Relaxed structures: R3m MoS2(0001) on P21 Te2O5(001)

6 cells of MoS2(0001) on 2 of Te2O5(001), with [10-10] along [100]; the film is strained by −1.8% and −2.4% in the plane and +1.2% along its normal. The learned potential PET-MAD placed the film on the substrate, for up to three pairs of terminations. DFT then relaxed up to 6 Å on each side of the interface, with the rest of the substrate held and the rest of the film rigid, and the same atoms of each slab alone.

The interface (24 Mo, 60 O, 48 S and 24 Te atoms), relaxed in r2SCAN+rVV10:
156
Lattice="0 5.3706 0 -9.3615 0 0 0 0 60.48" pbc="T T F"
O -7.599 0.84 6.529
O -2.918 0.84 6.529
Te -9.09 1.297 7.414
Te -4.409 1.297 7.414
O -8.411 2.681 8.642
O -3.73 2.681 8.642
O -8.939 5.297 8.796
O -4.258 5.297 8.796
O -6.363 1.237 9.614
O -1.682 1.237 9.614
O -6.292 3.908 9.65
O -1.611 3.908 9.65
Te -7.532 2.623 10.326
Te -2.852 2.623 10.326
Te -5.209 5.284 10.474
Te -0.529 5.284 10.474
O -8.628 3.983 11.145
O -3.947 3.983 11.145
O -8.686 1.296 11.17
O -4.005 1.296 11.17
O -6.567 2.541 11.986
O -1.886 2.541 11.986
O -6.036 5.239 12.167
O -1.356 5.239 12.167
Te -7.012 1.25 13.347
Te -2.331 1.25 13.347
O -5.369 1.565 14.183
O -0.688 1.565 14.183
O -7.709 2.97 14.28
O -3.029 2.97 14.28
Te -9.352 3.286 15.117
Te -4.672 3.286 15.117
O -8.377 4.667 16.296
O -3.696 4.667 16.296
O -8.923 2.013 16.479
O -4.242 2.013 16.479
O -6.311 0.617 17.318
O -1.63 0.617 17.318
O -6.297 3.296 17.28
O -1.616 3.296 17.28
Te -7.526 4.66 17.949
Te -2.845 4.66 17.949
Te -5.186 1.944 18.142
Te -0.505 1.944 18.142
O -8.651 0.617 18.773
O -3.97 0.617 18.773
O -8.637 3.308 18.811
O -3.957 3.308 18.811
O -6.583 4.591 19.611
O -1.902 4.591 19.611
O -6.036 1.937 19.794
O -1.356 1.937 19.794
Te -7.012 3.318 20.974
Te -2.331 3.318 20.974
O -5.369 3.634 21.81
O -0.688 3.634 21.81
O -7.709 5.039 21.908
O -3.029 5.039 21.908
Te -9.352 5.354 22.744
Te -4.672 5.354 22.744
O -8.405 1.336 23.967
O -3.723 1.335 23.969
O -8.945 4.05 24.094
O -4.26 4.05 24.093
O -6.328 5.333 24.942
O -6.354 2.654 24.965
O -1.677 2.656 24.977
O -1.649 5.335 24.952
Te -7.564 1.313 25.638
Te -2.888 1.311 25.644
Te -5.199 3.973 25.756
Te -0.518 3.974 25.76
O -4.018 2.65 26.436
O -8.696 2.651 26.434
O -8.685 5.326 26.469
O -4.007 5.325 26.474
O -6.632 1.319 27.311
O -1.954 1.331 27.319
O -6.1 3.941 27.42
O -1.41 3.956 27.434
Te -6.669 5.318 28.68
Te -1.926 5.349 28.699
O -5.115 0.422 29.424
O -0.351 0.475 29.386
S -9.028 1.728 32.168
S -5.913 1.73 32.173
S -2.791 1.721 32.158
S -7.469 4.408 32.172
S -4.347 4.4 32.17
S -1.235 4.4 32.175
Mo -7.471 0.834 33.747
Mo -4.351 0.826 33.74
Mo -1.229 0.83 33.739
Mo -9.031 3.513 33.748
Mo -2.793 3.51 33.75
Mo -5.907 3.515 33.751
S -9.034 1.722 35.322
S -5.908 1.721 35.323
S -2.79 1.716 35.318
S -7.471 4.41 35.323
S -4.348 4.409 35.325
S -1.231 4.409 35.32
S -7.472 2.61 38.447
S -4.351 2.61 38.447
S -1.231 2.61 38.447
S -9.032 5.295 38.447
S -5.912 5.295 38.447
S -2.791 5.295 38.447
Mo -9.032 1.718 40.02
Mo -5.912 1.718 40.02
Mo -2.791 1.718 40.02
Mo -7.472 4.403 40.02
Mo -4.352 4.403 40.02
Mo -1.231 4.403 40.02
S -7.472 2.611 41.593
S -4.351 2.611 41.593
S -1.231 2.611 41.593
S -9.032 5.296 41.593
S -5.912 5.296 41.593
S -2.791 5.296 41.593
S -7.472 0.82 44.725
S -4.351 0.82 44.725
S -1.231 0.82 44.725
S -9.032 3.505 44.725
S -5.912 3.505 44.725
S -2.791 3.505 44.725
Mo -7.472 2.613 46.299
Mo -4.352 2.613 46.299
Mo -1.231 2.613 46.299
Mo -9.032 5.298 46.299
Mo -5.912 5.298 46.299
Mo -2.791 5.298 46.299
S -7.472 0.821 47.872
S -4.351 0.821 47.872
S -1.231 0.821 47.872
S -9.032 3.506 47.872
S -5.912 3.506 47.872
S -2.791 3.506 47.872
S -9.037 1.716 50.905
S -5.916 1.716 50.905
S -2.795 1.716 50.905
S -7.476 4.401 50.905
S -4.356 4.401 50.905
S -1.235 4.401 50.905
Mo -7.477 0.821 52.478
Mo -4.357 0.821 52.478
Mo -1.236 0.821 52.478
Mo -9.037 3.506 52.478
Mo -5.917 3.506 52.478
Mo -2.796 3.506 52.478
S -9.037 1.716 54.052
S -5.916 1.716 54.052
S -2.796 1.716 54.052
S -7.476 4.401 54.052
S -4.356 4.401 54.052
S -1.235 4.401 54.052

The strained slab of R3m MoS2(0001) alone (24 Mo and 48 S atoms), relaxed in r2SCAN+rVV10:
72
Lattice="0 5.3706 0 -9.3615 0 0 0 0 35.84" pbc="T T F"
S -9.043 1.732 6.993
S -5.923 1.731 6.993
S -2.803 1.732 6.993
S -7.483 4.415 6.993
S -4.363 4.416 6.993
S -1.242 4.415 6.993
Mo -7.483 0.838 8.569
Mo -4.363 0.838 8.569
Mo -1.242 0.838 8.569
Mo -9.043 3.523 8.57
Mo -5.923 3.523 8.569
Mo -2.803 3.523 8.57
S -9.043 1.73 10.145
S -5.923 1.73 10.145
S -2.803 1.73 10.144
S -7.483 4.416 10.145
S -4.364 4.417 10.145
S -1.242 4.417 10.145
S -7.484 2.622 13.21
S -4.363 2.622 13.21
S -1.243 2.622 13.21
S -9.044 5.307 13.21
S -5.923 5.307 13.21
S -2.803 5.307 13.21
Mo -9.044 1.73 14.783
Mo -5.923 1.73 14.783
Mo -2.803 1.73 14.783
Mo -7.484 4.415 14.783
Mo -4.363 4.415 14.783
Mo -1.243 4.415 14.783
S -7.483 2.623 16.356
S -4.363 2.623 16.356
S -1.242 2.623 16.356
S -9.044 5.308 16.356
S -5.923 5.308 16.356
S -2.803 5.308 16.356
S -7.484 0.832 19.488
S -4.363 0.832 19.488
S -1.243 0.832 19.488
S -9.044 3.517 19.488
S -5.923 3.517 19.488
S -2.803 3.517 19.488
Mo -7.484 2.625 21.062
Mo -4.363 2.625 21.062
Mo -1.243 2.625 21.062
Mo -9.044 5.31 21.062
Mo -5.923 5.31 21.062
Mo -2.803 5.31 21.062
S -7.483 0.833 22.635
S -4.363 0.833 22.635
S -1.242 0.833 22.635
S -9.044 3.518 22.635
S -5.923 3.518 22.635
S -2.803 3.518 22.635
S -9.048 1.728 25.668
S -5.928 1.728 25.668
S -2.807 1.728 25.668
S -7.488 4.413 25.668
S -4.367 4.413 25.668
S -1.247 4.413 25.668
Mo -7.489 0.833 27.241
Mo -4.368 0.833 27.241
Mo -1.248 0.833 27.241
Mo -9.049 3.518 27.241
Mo -5.928 3.518 27.241
Mo -2.808 3.518 27.241
S -9.048 1.728 28.814
S -5.928 1.728 28.814
S -2.807 1.728 28.814
S -7.488 4.413 28.814
S -4.367 4.413 28.814
S -1.247 4.413 28.814
